Relaxed structures from a DFT study of the reaction Al(N(CH3)2)2* → Al(N(CH3)2)* + N(CH3)2* on Al-terminated θ-CuAl2(001) precovered with 13.7 O per nm²

They can include metastable forms and reference structures, such as a clean host or a free molecule. Learned potentials proposed many of the starting structures, and made any amorphous part.

A slab (Al64Cu24O20), relaxed in rev-vdW-DF2 with the first 48 atoms held:
108
Lattice="12.0884 0 0 0 12.0884 0 0 0 27.5" pbc="T T F"
Al 3.979 0.957 6
Al 10.023 0.957 6
Al 0.957 2.065 6
Al 7.001 2.065 6
Al 5.088 3.979 6
Al 11.132 3.979 6
Al 2.065 5.088 6
Al 8.11 5.088 6
Al 3.979 7.001 6
Al 10.023 7.001 6
Al 0.957 8.11 6
Al 7.001 8.11 6
Al 5.088 10.023 6
Al 11.132 10.023 6
Al 2.065 11.132 6
Al 8.11 11.132 6
Cu 0 0 7.218
Cu 6.044 0 7.218
Cu 3.022 3.022 7.218
Cu 9.066 3.022 7.218
Cu 0 6.044 7.218
Cu 6.044 6.044 7.218
Cu 3.022 9.066 7.218
Cu 9.066 9.066 7.218
Al 2.065 0.957 8.435
Al 8.11 0.957 8.435
Al 5.088 2.065 8.435
Al 11.132 2.065 8.435
Al 0.957 3.979 8.435
Al 7.001 3.979 8.435
Al 3.979 5.088 8.435
Al 10.023 5.088 8.435
Al 2.065 7.001 8.435
Al 8.11 7.001 8.435
Al 5.088 8.11 8.435
Al 11.132 8.11 8.435
Al 0.957 10.023 8.435
Al 7.001 10.023 8.435
Al 3.979 11.132 8.435
Al 10.023 11.132 8.435
Cu 0 0 9.653
Cu 6.044 0 9.653
Cu 3.022 3.022 9.653
Cu 9.066 3.022 9.653
Cu 0 6.044 9.653
Cu 6.044 6.044 9.653
Cu 3.022 9.066 9.653
Cu 9.066 9.066 9.653
Al 3.972 0.978 10.797
Al 5.005 3.979 10.829
Al 11.134 3.986 10.798
Al 3.971 7.022 10.797
Al 5.005 10.023 10.83
Al 11.134 10.032 10.798
Al 10.096 0.975 10.855
Al 7.027 2.052 10.949
Al 8.12 5.067 10.89
Al 10.095 7.018 10.853
Al 8.121 11.11 10.894
Al 0.996 1.986 11.008
Al 2.034 5.007 10.995
Al 0.996 8.03 11.01
Al 7.027 8.096 10.952
Al 2.035 11.05 10.995
Cu 6.084 5.985 12.042
Cu 12.067 5.963 12.026
Cu 6.086 12.03 12.042
Cu 12.071 12.007 12.027
Cu 3.038 2.947 12.057
Cu 8.994 2.974 12.117
Cu 3.038 8.99 12.057
Cu 8.996 9.017 12.118
Al 4.253 1.45 13.727
O 10.238 2.894 13.735
O 5.045 5.905 13.739
Al 4.253 7.494 13.728
O 10.239 8.937 13.735
O 5.046 11.95 13.739
Al 11.01 1.294 13.787
Al 4.272 4.31 13.77
Al 11.029 4.485 13.75
Al 11.011 7.337 13.787
Al 4.273 10.354 13.77
Al 11.03 10.529 13.75
Al 7.08 2.83 14.264
O 5.284 2.863 14.259
O 5.283 8.907 14.26
Al 7.08 8.872 14.265
O 10.035 5.893 14.409
O 10.035 11.937 14.405
Al 1.665 2.877 14.456
Al 1.571 5.897 14.541
Al 1.665 8.92 14.454
Al 1.57 11.942 14.539
Al 8.277 5.864 14.588
Al 8.276 11.906 14.575
O 2.787 1.298 14.721
O 0.426 1.419 14.74
O 0.441 4.338 14.697
O 2.787 7.341 14.723
O 0.427 7.462 14.74
O 0.441 10.382 14.699
O 7.631 4.337 14.824
O 2.802 4.451 14.771
O 7.631 10.38 14.822
O 2.802 10.497 14.767
O 7.629 1.337 14.858
O 7.627 7.382 14.867
